Relaxed surfaces of Ta3Se2 (I4/mmm)

Miller indices refer to the conventional cell with roughly a = 3.4 Å, c = 16.9 Å. A slab's termination, or an adsorbate's site, needn't be the most stable one. Unless it was free, the lattice is the bulk crystal's, which may come from another functional.

A (001) slab (4 Se and 6 Ta atoms), relaxed in r2SCAN+rVV10:
10
Lattice="3.3754 0 0 0 3.3754 0 0 0 29.0128" pbc="T T F"
Se 0 0 7.426
Ta 1.688 1.688 8.683
Ta 0 0 10.23
Ta 1.688 1.688 11.782
Se 0 0 13.031
Se 1.688 1.688 15.982
Ta 0 0 17.231
Ta 1.688 1.688 18.783
Ta 0 0 20.329
Se 1.688 1.688 21.587
